Relaxed point defects in Ba2PtO3 (Immm)

Each is one defect in a periodic cell, named by the atoms that it adds and removes. Nearby atoms may have rearranged, and its site needn't be the most stable one. Unless it was free, the lattice is the bulk crystal's, which may come from another functional.

One O vacancy (Ba18O26Pt9, charge +2), loosely relaxed in r2SCAN:
53
Lattice="5.8548 6.1185 6.6456 -5.8548 6.1185 6.6456 5.8548 -6.1185 6.6456" pbc="T T T"
O 1.898 1.985 4.559
O -1.937 2.054 4.574
Ba 3.902 -4.07 4.723
Ba 3.822 -0.008 4.695
Ba -3.861 4.065 4.738
Ba 0.006 4.117 4.713
Ba 3.926 4.064 4.699
O 5.671 -0.015 6.534
O 2.019 4.064 6.456
Pt 1.934 2.02 6.626
Pt 5.86 -2.06 6.668
O 1.661 -0.011 6.653
Pt 5.855 2.051 6.652
O -1.817 4.066 6.781
O 5.895 4.099 6.842
O 6.015 -4.081 6.87
Ba 3.874 -3.963 8.628
Ba 3.84 0.003 8.57
Ba -3.789 3.973 8.586
Ba 3.824 3.966 8.555
Ba 0.048 4.09 8.581
O 1.963 -2.036 8.705
O 5.858 -1.99 8.714
O 5.841 2.002 8.706
O 1.949 2.055 8.701
O -2 6.127 8.711
O 2.032 6.081 8.694
O 3.866 -0.004 11.218
O 7.849 0.033 11.207
O 3.92 4.063 11.187
O 7.772 4.082 11.206
O -0.002 8.204 11.242
O -0.006 4.009 11.256
Ba 1.854 6.113 11.317
Ba 5.901 2.007 11.352
Ba 2.019 2.051 11.373
Ba 5.77 6.111 11.405
O 3.689 6.118 13.123
Pt 0.013 0.049 13.171
Pt 3.845 0.002 13.287
Pt 7.846 -0.003 13.276
O 4.119 2.053 13.323
Pt 3.913 4.09 13.257
Pt 7.799 4.081 13.274
Pt 3.908 8.147 13.279
O 7.963 2.041 13.428
Ba 5.928 2.019 15.23
Ba 1.912 6.129 15.204
Ba 5.781 6.122 15.222
Ba 2.139 2.156 15.252
O 3.911 4.107 15.326
O 3.887 8.134 15.354
O 5.868 6.069 17.826

One O vacancy (Ba18O26Pt9, charge +1, atomic moments summing to 0.7 μB), loosely relaxed in r2SCAN:
53
Lattice="5.8548 6.1185 6.6456 -5.8548 6.1185 6.6456 5.8548 -6.1185 6.6456" pbc="T T T"
O 1.887 2.01 4.56
O -1.939 2.072 4.57
Ba 3.796 -0.009 4.669
Ba 0.022 4.122 4.708
Ba 3.959 4.1 4.704
Ba 3.93 -4.092 4.753
Ba -3.877 4.099 4.752
O 5.659 0.002 6.44
O 1.661 -0.013 6.547
O 2.057 4.069 6.471
Pt 1.923 2.022 6.624
Pt 5.847 -2.033 6.655
Pt 5.849 2.035 6.664
Pt 5.851 6.118 6.669
O -1.804 4.061 6.757
O 5.998 -4.066 6.872
O 5.956 4.071 6.888
Ba 3.913 -3.98 8.615
Ba 3.853 0.003 8.552
Ba -3.778 3.966 8.601
Ba 3.848 3.964 8.559
Ba 0.049 4.076 8.583
O 1.96 -2.01 8.712
O 5.851 -1.965 8.715
O 1.947 2.036 8.703
O 5.841 1.972 8.729
O -1.982 6.109 8.698
O 2.01 6.069 8.69
O 0.019 0.014 11.174
O 3.88 0.012 11.206
O 7.834 0.044 11.203
O -0.012 4.01 11.229
O 3.924 4.033 11.188
O 7.76 4.052 11.215
O -0.003 8.226 11.246
Ba 1.844 6.113 11.302
Ba 1.973 2.027 11.396
Ba 5.879 2.004 11.374
Ba 5.758 6.106 11.352
O 3.728 6.114 13.055
Pt 3.868 0.003 13.28
Pt 7.825 0 13.278
Pt 3.911 4.087 13.258
Pt 7.789 4.078 13.281
Pt 3.907 8.142 13.272
O 4.083 2.055 13.428
O 7.945 2.043 13.47
Ba 2.094 2.144 15.246
Ba 1.922 6.125 15.189
Ba 5.804 6.123 15.197
Ba 5.927 2.03 15.259
O 3.903 4.133 15.328
O 3.903 8.11 15.352

One Ba vacancy (Ba17O27Pt9, charge -2), loosely relaxed in r2SCAN:
53
Lattice="5.8548 6.1185 6.6456 -5.8548 6.1185 6.6456 5.8548 -6.1185 6.6456" pbc="T T T"
O 2.111 -2.116 4.589
O 2.106 2.099 4.584
Ba 3.813 -0.002 4.695
Ba -0.018 3.924 4.684
Ba -3.913 4.099 4.705
Ba 3.905 4.099 4.703
O 1.789 4.065 6.535
Pt 2.025 -2.029 6.645
Pt 2.023 2.036 6.638
O -1.792 4.06 6.595
Pt -1.991 6.117 6.645
Pt 1.988 6.114 6.645
O 5.864 -4.07 6.797
O 5.872 4.066 6.798
O 2.221 0.008 6.854
Ba 3.981 0.002 8.634
Ba -3.919 4.132 8.64
Ba 0.005 4.051 8.583
Ba 3.934 4.137 8.643
O 5.85 6.118 8.579
O 5.848 -2.037 8.69
O 5.853 2.035 8.697
O 1.954 2.063 8.718
O -1.975 6.119 8.708
O 1.966 6.098 8.708
O 3.891 -0.004 11.234
O 7.815 0.014 11.234
O -0.002 4.018 11.201
O 3.74 4.01 11.231
O -0.003 8.216 11.208
O 3.736 8.216 11.231
Ba 1.945 2.015 11.348
Ba 9.77 2.014 11.349
Ba 5.867 2.185 11.345
Ba 2.019 6.113 11.339
O -0.025 6.117 13.033
O 4.069 2.053 13.217
O 7.644 2.053 13.288
Pt -0.003 4.076 13.259
Pt 3.819 4.083 13.286
Pt 3.818 8.144 13.287
Pt -0.004 8.157 13.263
O 3.612 6.113 13.496
Ba 5.847 6.12 15.05
Ba 5.843 2.06 15.242
Ba 1.926 1.979 15.287
Ba 9.769 1.978 15.283
Ba 1.863 6.118 15.281
O 3.891 4.063 15.366
O 7.807 4.075 15.369
O 3.893 8.167 15.367
O 5.851 6.115 17.732
Pt 5.848 6.117 19.847

One Pt vacancy (Ba18O27Pt8, charge -1, atomic moments summing to 0.9 μB), loosely relaxed in r2SCAN:
53
Lattice="5.8548 6.1185 6.6456 -5.8548 6.1185 6.6456 5.8548 -6.1185 6.6456" pbc="T T T"
O 1.99 -2.016 4.569
O 2.007 2.057 4.588
Ba 3.94 0.002 4.684
Ba 0.029 4.038 4.689
Ba 3.989 4.178 4.718
Ba 0.01 -0.007 4.859
O -1.936 4.092 6.416
O 5.836 -3.98 6.645
Pt 2.009 -2.052 6.637
O 5.835 3.977 6.639
Pt -1.948 6.118 6.647
O 2.261 -0.003 6.687
Pt 2.013 2.047 6.651
O 1.812 4.078 6.783
Ba 0.017 0.004 8.429
Ba 3.958 -0.006 8.618
Ba -0.05 4.033 8.596
Ba 3.957 4.159 8.57
O 2.005 -2.079 8.7
O 5.863 -2.048 8.69
O 1.994 2.034 8.718
O 5.859 2.048 8.691
O -1.937 6.058 8.704
O 1.945 6.154 8.697
O 5.847 6.107 9.059
O -0.002 0.001 10.873
O 7.802 -0.04 11.229
O 3.916 0.059 11.238
O 3.857 4.032 11.229
O 0 4.071 11.24
O 3.889 8.137 11.217
O 0.004 8.16 11.237
Ba 5.806 2.085 11.332
Ba 1.946 6.108 11.32
Ba 1.863 10.277 11.345
Ba 1.847 1.939 11.377
Ba 9.819 1.957 11.354
O 7.701 2.038 13.101
Pt 7.827 0 13.286
Pt 0.001 4.09 13.289
Pt 3.872 4.059 13.295
O 0.067 6.117 13.29
O 3.676 6.116 13.267
Pt 0.001 8.144 13.287
Pt 3.87 8.174 13.282
O 3.899 2.025 13.528
Ba 9.845 1.936 15.209
Ba 1.859 1.953 15.237
Ba 5.884 2.075 15.238
Ba 1.958 6.126 15.25
Ba 1.847 10.296 15.201
O 3.856 8.196 15.347
O 3.89 4.102 15.359

One interstitial O atom (Ba18O28Pt9, charge -2), relaxed in r2SCAN:
55
Lattice="5.8548 6.1185 6.6456 -5.8548 6.1185 6.6456 5.8548 -6.1185 6.6456" pbc="T T T"
O 0.009 0.011 2.028
O -1.947 2.057 4.545
O 1.931 2.151 4.53
Ba 3.989 -4.116 4.628
Ba -3.904 4.081 4.624
Ba 3.778 0.054 4.7
Ba 0.009 4.078 4.76
Ba 3.895 4.081 4.76
O 1.665 -0.014 6.472
O -2.144 4.095 6.479
Pt 1.951 -2.039 6.579
Pt -1.932 2.039 6.623
Pt 1.921 2.011 6.607
Pt 5.74 -2.016 6.699
Pt 5.803 2.047 6.662
Pt -1.901 6.112 6.663
O 5.543 0.021 6.826
O 1.953 4.079 6.863
Ba 3.98 -4.065 8.55
Ba 3.801 -0.011 8.647
O 1.89 1.761 8.624
O 2.013 6.396 8.622
O 1.953 -2.039 8.652
O 5.869 2.059 8.721
Ba 0.034 4.083 8.678
Ba 3.87 4.075 8.678
O -1.968 6.093 8.721
O 5.921 -2.059 8.785
O 1.951 4.079 10.141
O 7.827 -0.111 11.171
O 3.98 0.016 11.242
O 7.805 4.078 11.168
O -0.076 8.145 11.241
Ba 5.977 1.98 11.349
Ba 1.85 6.111 11.347
Ba 5.764 6.153 11.271
Ba 2.047 2.047 11.351
O 4.369 3.985 11.363
O -0.468 4.165 11.363
O 8.093 2.054 13.122
O 0.197 10.182 13.126
O 0.187 2.074 13.226
O 3.72 6.084 13.205
Pt 7.838 0.029 13.25
Pt 11.689 0 13.268
Pt 4.017 4.055 13.345
O 4.197 2.019 13.493
Ba 2.015 2.072 15.208
Ba 1.887 6.087 15.201
Ba 5.78 6.102 15.194
Ba 1.952 10.196 15.204
Ba 5.96 2.054 15.292
O 3.891 8.143 15.321
O 3.833 4.107 15.429
O 5.848 6.105 17.835

One interstitial O atom (Ba18O28Pt9, charge -1, atomic moments summing to 0.9 μB), relaxed in r2SCAN:
55
Lattice="5.8548 6.1185 6.6456 -5.8548 6.1185 6.6456 5.8548 -6.1185 6.6456" pbc="T T T"
O 1.955 -2.042 4.538
O 1.929 2.115 4.526
Ba 3.986 -4.113 4.644
O -1.94 2.055 4.556
Ba -3.903 4.079 4.649
Ba 3.782 0.045 4.695
Ba 0.014 4.076 4.727
Ba 3.889 4.085 4.728
O 1.666 -0.017 6.506
O -2.101 4.085 6.49
Pt 1.953 -2.039 6.598
Pt -1.906 2.044 6.634
Pt 1.938 2.009 6.601
Pt 5.779 -2.016 6.665
Pt 5.795 2.055 6.659
Pt -1.892 6.104 6.657
O 5.549 0.019 6.762
O 1.951 4.079 6.82
Ba 3.982 -4.065 8.552
Ba 3.808 -0.015 8.612
O 1.907 1.824 8.63
Ba 0.059 4.081 8.647
O 1.997 6.329 8.63
O 5.915 -2.05 8.731
O 1.951 -2.037 8.668
O -1.949 2.049 8.685
O 5.838 2.069 8.716
Ba 3.833 4.074 8.656
O -1.937 6.083 8.713
O 5.848 6.105 8.684
O 1.932 4.077 10.353
O 7.83 -0.072 11.169
O 3.993 0 11.231
O -0.089 8.164 11.234
Ba 5.973 1.995 11.347
O 4.243 3.993 11.317
O -0.335 4.159 11.322
Ba 5.768 6.148 11.288
Ba 2.038 1.929 11.387
Ba 1.862 6.229 11.381
O 0.154 10.193 13.143
Pt 7.821 0.03 13.246
O 8.094 2.056 13.162
Pt 11.661 -0.005 13.28
O 0.189 2.064 13.277
Pt 3.98 4.057 13.308
O 3.715 6.095 13.254
O 4.195 2.021 13.432
Ba 2.026 2.05 15.21
Ba 1.882 6.111 15.206
Ba 5.776 6.105 15.194
Ba 1.952 10.196 15.202
Ba 5.954 2.056 15.26
O 3.84 4.099 15.379
O 5.844 6.106 17.847

One interstitial Ba atom (Ba19O27Pt9, charge +2), loosely relaxed in r2SCAN:
55
Lattice="5.8548 6.1185 6.6456 -5.8548 6.1185 6.6456 5.8548 -6.1185 6.6456" pbc="T T T"
O 0.06 0.104 1.982
O -1.882 2.08 4.516
O 1.96 -2.014 4.553
Ba 0.02 0.062 4.663
Ba 3.83 0.073 4.686
O 1.952 2.146 4.652
Ba 0.044 4.038 4.69
Ba 3.867 4.052 4.677
O 1.868 0.024 6.482
Pt -1.918 2.035 6.597
Pt 5.81 2.047 6.598
O -2.236 4.086 6.58
Pt 1.946 2.068 6.738
O 5.825 0.009 6.849
Pt 1.954 6.079 6.765
O 1.942 4.072 7.2
Ba -0.45 4.125 8.384
Ba 4.337 4.128 8.375
Ba 3.927 -4.059 8.489
Ba 3.884 -0.06 8.532
O 5.885 -2.106 8.645
O 5.897 2.044 8.638
Ba -3.914 4.109 8.606
O -2.025 6.215 8.636
O 1.934 1.872 8.803
O 1.954 6.25 8.861
Ba 1.951 4.022 10.161
O 4.074 -0.148 11.169
O -0.267 4.205 11.172
O 4.171 4.156 11.167
O -0.089 8.202 11.163
Ba 1.949 10.133 11.228
Ba 5.96 2.014 11.271
Ba 9.74 2.025 11.275
O 7.807 -0.14 11.352
Ba 1.992 1.309 11.385
Ba 1.93 6.653 11.568
O 4.017 2.04 12.968
O 0.075 2.074 12.963
O 7.886 2.002 13.102
Pt 3.954 0 13.227
Pt -0.033 4.098 13.22
Pt 3.928 4.071 13.217
O 0.253 10.206 13.187
Pt 7.805 4.072 13.256
O 3.793 6.103 13.465
Ba 5.844 2.052 15.138
Ba 1.959 2.099 15.153
Ba 5.813 6.056 15.156
O 3.867 4.004 15.286
O 7.796 4.047 15.314
Ba 1.928 6.059 15.31
O 3.853 8.152 15.282
O 5.723 6.002 17.803
Pt 5.814 6.14 19.862

One interstitial Pt atom (Ba18O27Pt10, charge +2), loosely relaxed in r2SCAN:
55
Lattice="5.8548 6.1185 6.6456 -5.8548 6.1185 6.6456 5.8548 -6.1185 6.6456" pbc="T T T"
O 0.13 0.159 2.039
O 1.928 -1.966 4.568
O 1.889 2.037 4.612
Ba 0.025 0.008 4.739
Ba 0.026 4.064 4.739
Ba 3.926 -0.028 4.767
Ba 3.925 4.1 4.767
Pt 1.886 2.037 6.59
Pt -1.974 6.113 6.649
O -1.789 4.081 6.742
O 2.088 -0.04 6.823
O 5.99 -0.031 6.829
O 2.089 4.113 6.822
O 5.998 4.103 6.824
Pt 3.892 2.038 8.097
O 1.95 2.035 8.641
O 5.835 2.037 8.633
Ba -3.813 4.132 8.603
Ba 0.02 4.137 8.604
O 5.986 -2.207 8.684
Ba 3.934 -0.663 8.707
Ba 3.936 4.734 8.704
O -1.95 6.129 8.736
O 1.83 6.271 8.694
O 3.871 -0.09 11.24
O 7.784 -0.079 11.215
O -0.013 4.151 11.211
O 3.87 4.165 11.24
O 3.896 8.154 11.15
Ba 1.901 2.035 11.273
Ba 5.665 2.037 11.253
Ba 9.645 2.036 11.258
O 0.053 8.154 11.252
Ba 1.963 6.135 11.403
Ba 1.967 10.175 11.4
O -0.173 2.036 12.996
O 7.548 2.037 12.986
O 3.709 2.035 13.079
Pt 0.052 0.032 13.247
Pt 0.052 4.04 13.247
Pt 0.043 8.155 13.236
Pt 3.87 8.153 13.249
Pt 7.728 0.03 13.253
Pt 7.728 4.043 13.251
Pt 3.883 4.075 13.296
O 4.064 6.107 13.394
Ba 9.733 2.036 15.138
Ba 1.985 2.033 15.194
Ba 5.779 2.034 15.171
Ba 2.041 6.059 15.248
O 7.684 3.918 15.338
Ba 5.876 6.054 15.252
O 3.9 8.155 15.297
O 3.903 4.059 15.382
O 5.842 6.041 17.857

O in place of one Ba atom (Ba17O28Pt9, charge -2), loosely relaxed in r2SCAN:
54
Lattice="5.8548 6.1185 6.6456 -5.8548 6.1185 6.6456 5.8548 -6.1185 6.6456" pbc="T T T"
O 0.322 -0.255 1.914
O -0.383 0.516 2.944
O 2.122 -2.147 4.601
O 2.196 2.107 4.644
Ba 3.86 -0.032 4.73
Ba 0.006 3.835 4.709
Ba -3.927 4.13 4.737
Ba 3.915 4.117 4.741
Pt 1.998 -2.008 6.647
O -1.746 4.044 6.627
O 1.843 4.087 6.557
Pt 5.858 -2.073 6.656
Pt 2.08 2.051 6.687
Pt -2.016 6.085 6.685
Pt 1.993 6.132 6.669
O 5.859 4.045 6.784
O 5.753 -4.108 6.886
O 2.278 0.021 6.855
Ba 0.011 0.012 8.416
Ba -3.782 3.959 8.639
Ba 0.062 4.056 8.604
O 5.84 -2.025 8.724
Ba 4 0.039 8.678
O 5.88 2.03 8.732
Ba 3.987 4.213 8.713
O -1.967 6.073 8.747
O 1.939 6.109 8.727
O -1.883 2.008 8.759
O 2.005 2.086 8.769
O -0.026 0.035 11.137
O 0.009 3.973 11.24
O 0.009 8.195 11.245
O 3.898 -0.024 11.271
O 7.806 0.024 11.26
O 3.732 3.956 11.273
O 3.667 8.276 11.276
Ba 1.948 2.001 11.393
Ba 9.765 1.988 11.408
Ba 5.836 2.156 11.395
Ba 2.083 6.117 11.356
O 0.089 6.083 13.075
Pt 0.037 -0.014 13.198
O 4.007 2.02 13.302
Pt 3.809 4.061 13.325
Pt 0.019 8.135 13.292
Pt 3.835 8.134 13.311
O 7.577 2.069 13.359
O 3.635 6.101 13.516
Ba 5.786 2.043 15.283
Ba 9.6 2.138 15.274
Ba 1.882 6.074 15.312
Ba 1.888 1.944 15.371
O 3.871 4.059 15.404
O 7.731 4.137 15.387

O in place of one Ba atom (Ba17O28Pt9, charge -4), loosely relaxed in r2SCAN:
54
Lattice="5.8548 6.1185 6.6456 -5.8548 6.1185 6.6456 5.8548 -6.1185 6.6456" pbc="T T T"
O -0.005 0.27 1.744
Ba 1.786 -1.847 2.184
O 2.144 2.109 4.584
Ba 0.015 3.922 4.642
O 2.513 -2.097 4.724
Ba 3.924 0.042 4.733
Ba -3.91 4.112 4.742
Ba 3.911 4.105 4.752
O -1.735 4.095 6.464
O 1.707 4.058 6.561
Pt 2.137 -2.02 6.697
Pt 2.043 2.048 6.651
Pt -2.002 6.121 6.668
Pt 1.965 6.112 6.67
O 5.869 4.121 6.808
O 2.349 0.023 6.87
Ba -0.025 4.087 8.59
O 5.852 -2.125 8.661
Ba 4.039 0.021 8.696
O 5.862 1.979 8.679
O -1.923 2.086 8.652
O 1.926 2.052 8.705
O -1.935 6.124 8.738
O 1.93 6.166 8.737
Ba 4.02 4.251 8.808
O 5.814 4.493 10.36
Ba 9.669 1.916 11.214
O 0.006 4.153 11.176
O 0.003 8.231 11.201
O 3.73 8.248 11.182
O 7.781 -0.05 11.268
O 3.863 0.036 11.264
Ba 1.853 1.942 11.28
Ba 5.771 2.387 11.41
O 3.309 3.94 11.376
Ba 1.999 6.158 11.369
O -0.221 2.062 12.939
Pt -0.018 0.047 13.078
Pt 0.003 4.068 13.221
O 7.661 2.07 13.255
Pt 3.7 4.098 13.349
Pt 0.001 8.18 13.276
Pt 3.828 8.197 13.251
O 0.134 6.103 13.417
O 3.886 2.053 13.497
O 3.6 6.169 13.493
Ba 5.867 6.081 14.959
Ba 9.752 2.01 15.231
Ba 5.851 2.094 15.242
Ba 1.918 1.999 15.298
Ba 1.896 6.143 15.33
O 3.923 4.124 15.429
O 7.776 4.084 15.423
O 5.828 6.007 17.606

O in place of one Ba atom (Ba17O28Pt9, charge -3, atomic moments summing to 0.9 μB), loosely relaxed in r2SCAN:
54
Lattice="5.8548 6.1185 6.6456 -5.8548 6.1185 6.6456 5.8548 -6.1185 6.6456" pbc="T T T"
O -0.01 0.195 1.783
O 2.337 -2.094 4.647
O 2.15 2.115 4.569
Ba 3.902 0.034 4.736
Ba 0.009 3.904 4.665
Ba -3.922 4.122 4.713
Ba 3.918 4.118 4.724
O -1.788 4.09 6.47
Pt 2.059 2.05 6.636
O 1.763 4.071 6.557
Pt 2.101 -2.018 6.661
Pt -2.02 6.113 6.668
Pt 2.003 6.111 6.67
O 5.965 -0.001 6.791
O 5.861 4.119 6.778
O 2.323 0.021 6.851
Ba 0.012 -0.007 8.323
Ba -0.019 4.08 8.571
O 5.853 -2.12 8.674
Ba 4.017 0.019 8.683
O 5.856 2.048 8.698
O -1.963 2.106 8.662
O 1.959 2.08 8.696
O -1.977 6.09 8.737
O 1.963 6.127 8.736
Ba 4.024 4.216 8.757
Ba 7.636 4.235 8.772
O 5.799 4.64 10.707
Ba 9.692 1.961 11.241
O 0.001 4.148 11.186
O -0.002 8.206 11.21
O 3.72 8.24 11.184
O 3.878 0.038 11.264
O 7.776 -0.019 11.266
Ba 1.872 1.974 11.285
O 3.478 3.957 11.295
Ba 5.785 2.231 11.41
Ba 1.999 6.152 11.377
O -0.19 2.063 12.976
Pt -0.01 0.043 13.097
Pt 0.001 4.078 13.239
O 7.663 2.06 13.278
Pt 3.736 4.095 13.31
Pt -0.009 8.182 13.273
Pt 3.809 8.187 13.252
O 3.911 2.045 13.463
O 3.615 6.154 13.484
Ba 9.751 2.014 15.226
Ba 1.915 2.002 15.272
Ba 5.849 2.077 15.253
Ba 1.903 6.14 15.318
O 3.915 4.114 15.393
O 7.786 4.086 15.388
O 5.833 6.049 17.63

O in place of one Pt atom (Ba18O28Pt8, charge -1, atomic moments summing to 1 μB), loosely relaxed in r2SCAN:
54
Lattice="5.8548 6.1185 6.6456 -5.8548 6.1185 6.6456 5.8548 -6.1185 6.6456" pbc="T T T"
O 0.07 0.081 1.181
O 1.956 2.007 4.549
Ba -0.1 4.054 4.602
Ba 3.989 -4.152 4.702
Ba 3.907 -0.02 4.651
Ba 3.916 4.156 4.674
O -2.125 4.1 6.39
O 1.739 4.088 6.389
Pt 1.99 -2.063 6.637
Pt 5.812 1.981 6.605
Pt 1.987 2.073 6.614
O 5.746 3.902 6.564
O 2.205 0.016 6.695
Ba 0.002 0.015 8.439
Ba 4.073 -4.195 8.535
Ba -0.034 4.053 8.52
Ba 3.955 4.135 8.515
O 5.87 -2.042 8.618
Ba 3.948 0.01 8.587
O 1.994 -2.03 8.696
O 5.831 2.045 8.675
O -2 2.108 8.683
O 1.988 2.118 8.682
O -1.957 6.046 8.674
O 1.948 6.04 8.666
O 5.86 5.977 9.278
O -0.014 0.034 10.856
O 3.917 0.08 11.206
O 7.773 0.062 11.205
O 3.879 4.015 11.212
O 7.841 4.039 11.209
O 0.006 4.131 11.16
O -0.027 8.111 11.213
O 3.904 8.115 11.202
Ba 1.886 1.972 11.336
Ba 1.985 6.102 11.29
Ba 1.765 10.309 11.326
Ba 5.879 2.09 11.354
Ba 5.872 6.095 11.645
O 0.015 2.229 13.167
Pt 0.008 4.141 13.211
Pt 3.909 0.002 13.263
Pt 7.787 -0.011 13.256
Pt 3.865 4.038 13.285
O 0.156 6.121 13.283
O 3.691 6.106 13.29
Pt 3.873 8.185 13.263
O 4.08 2.019 13.493
O 7.98 2.013 13.46
Ba 1.846 10.251 15.141
Ba 1.904 1.952 15.178
Ba 1.96 6.138 15.24
Ba 5.949 2.049 15.264
O 3.876 4.078 15.341

Ba in place of one O atom (Ba19O26Pt9, charge +4), loosely relaxed in r2SCAN:
54
Lattice="5.8548 6.1185 6.6456 -5.8548 6.1185 6.6456 5.8548 -6.1185 6.6456" pbc="T T T"
O 2.019 -2.012 4.616
O -1.948 2.038 4.579
O 1.956 2.001 4.621
Ba 3.907 -4.08 4.709
Ba -0.107 4.055 4.685
Ba 3.82 4.071 4.679
Pt 5.812 -2.033 6.646
Ba 1.992 -0.006 6.639
Pt -1.911 2.033 6.644
Pt 5.829 2.054 6.646
Pt 1.959 2.387 6.645
O -2.18 4.065 6.649
O 5.538 4.073 6.645
O 1.657 4.281 6.645
Pt -1.916 6.111 6.646
Pt 1.913 6.114 6.646
Pt 5.798 6.09 6.644
Ba 3.904 -4.076 8.579
Ba -0.106 4.054 8.606
Ba 3.818 4.064 8.609
O 5.787 6.096 8.644
O 2.013 -2.01 8.671
O 5.863 -2.05 8.707
O 1.954 1.995 8.668
O 5.866 2.062 8.706
O -1.929 6.115 8.669
O 1.917 6.119 8.68
Ba 4.252 0.005 8.82
Ba -1.6 6.123 11.116
Ba 5.665 6.123 11.076
O 0.01 4.067 11.231
O 3.921 4.084 11.232
O 0.013 8.183 11.232
O 3.927 0.001 11.267
O 7.773 0.004 11.257
Ba 5.792 2.071 11.346
Ba 1.928 2.042 11.378
Ba 2.032 6.122 11.368
Ba 1.883 10.189 11.358
O 7.596 1.837 13.292
O 0.021 2.017 13.296
O 3.76 2.05 13.303
Pt 7.906 3.729 13.29
Pt 3.96 4.095 13.29
O 0.243 6.137 13.288
O 4.308 6.126 13.274
Ba 1.926 2.041 15.208
Ba 5.794 2.072 15.239
Ba 2.029 6.123 15.213
Ba 1.883 10.188 15.222
O 3.918 4.088 15.347
O 3.901 8.154 15.355
Ba 5.648 6.125 15.503
O 5.792 6.099 17.934

Pt in place of one O atom (Ba18O26Pt10, charge +1, atomic moments summing to 0.9 μB), loosely relaxed in r2SCAN:
54
Lattice="5.8548 6.1185 6.6456 -5.8548 6.1185 6.6456 5.8548 -6.1185 6.6456" pbc="T T T"
Ba 3.953 -4.101 4.722
O 1.927 -2.006 4.696
O 1.914 2.005 4.694
Ba -0.014 4.095 4.73
Ba 3.934 4.099 4.734
Ba -3.904 4.138 4.764
Pt 1.89 0.001 5.682
Pt 5.856 -2.053 6.67
Pt 5.861 2.053 6.669
Pt 1.895 2.157 6.75
O 2.069 4.192 6.686
Pt 1.919 6.12 6.674
O 5.968 -4.079 6.82
O -1.816 4.072 6.775
O 5.846 4.08 6.831
Ba 3.893 0.001 8.517
Ba 3.942 -4.007 8.589
Ba 0.047 4.022 8.588
Ba 3.901 4.008 8.595
Ba -3.884 4.112 8.634
O -1.942 6.117 8.639
O 5.83 6.124 8.65
O 5.84 -2.009 8.735
O 5.843 2.009 8.731
O 1.943 6.117 8.716
O 1.94 -2.007 8.786
O 1.927 2.005 8.783
Ba -1.512 6.117 11.117
Ba 5.309 6.121 11.116
O 3.94 -0.002 11.177
O 0.045 3.979 11.245
O 3.81 3.977 11.25
O 0.041 8.258 11.245
O 3.801 8.261 11.246
O 7.783 0.001 11.273
Ba 1.907 6.118 11.324
Ba 1.968 1.979 11.405
Ba 5.862 2.024 11.37
O 0.107 6.12 13.16
O 3.625 6.115 13.202
Pt 3.885 0.001 13.258
Pt 11.68 0.003 13.266
O 7.983 1.923 13.336
Pt 3.849 4.062 13.318
Pt 3.841 8.169 13.317
O 4.09 2.044 13.404
Pt 7.764 3.951 13.399
Ba 5.928 2.094 15.236
Ba 5.817 6.115 15.16
Ba 2.01 2.009 15.286
Ba 1.916 6.116 15.254
O 3.89 4.096 15.383
O 3.881 8.134 15.38
O 5.802 6.116 17.829

Pt in place of one Ba atom (Ba17O27Pt10, charge +2), loosely relaxed in r2SCAN:
54
Lattice="5.8548 6.1185 6.6456 -5.8548 6.1185 6.6456 5.8548 -6.1185 6.6456" pbc="T T T"
O -0.009 0.016 1.839
O 1.479 -1.521 4.721
Ba 3.9 -0.001 4.74
O -1.381 1.486 4.735
O 1.481 1.502 4.719
Ba 0.019 3.968 4.694
Ba 3.9 4.076 4.67
Pt 0.051 -0.008 4.75
O -1.947 4.023 6.399
O 5.595 -4.074 6.491
O 1.951 4.045 6.464
Pt 1.891 -1.953 6.696
Pt -1.836 1.947 6.698
Pt 1.893 1.933 6.7
O 2.304 -0.015 6.97
Ba 0.085 -0.005 8.535
Ba -0.006 4.124 8.543
Ba -3.982 4.18 8.544
Ba 3.949 4.159 8.551
O 5.869 -2.141 8.673
Ba 4.1 -0.011 8.678
O 5.872 2.121 8.676
O -2.057 2.218 8.699
O 2.066 2.167 8.718
O -1.965 6.11 8.702
O 1.957 6.113 8.726
O 3.899 0 11.241
O 0.004 4.139 11.202
O 0.027 8.085 11.205
O 7.77 0.006 11.278
Ba 1.85 2.01 11.311
Ba 5.772 2.141 11.33
Ba 9.648 2.064 11.304
Ba 1.91 10.217 11.321
O 4.464 4.619 11.379
Ba 2.06 6.106 11.411
O 3.782 2.073 13.089
O 7.619 2.088 13.115
Pt -0.012 0.019 13.153
O -0.085 10.201 13.169
Pt 3.909 -0.007 13.264
Pt 7.786 0.01 13.294
Pt 0.003 4.068 13.255
Pt 4.015 4.163 13.349
Pt 0.015 8.144 13.258
O 0.251 6.102 13.4
O 3.796 6.117 13.735
Ba 1.878 1.944 15.188
Ba 9.786 1.947 15.238
Ba 5.831 1.984 15.199
O 3.8 3.906 15.357
O 7.912 3.94 15.36
Ba 1.915 6.115 15.355
O 5.813 6.124 17.739
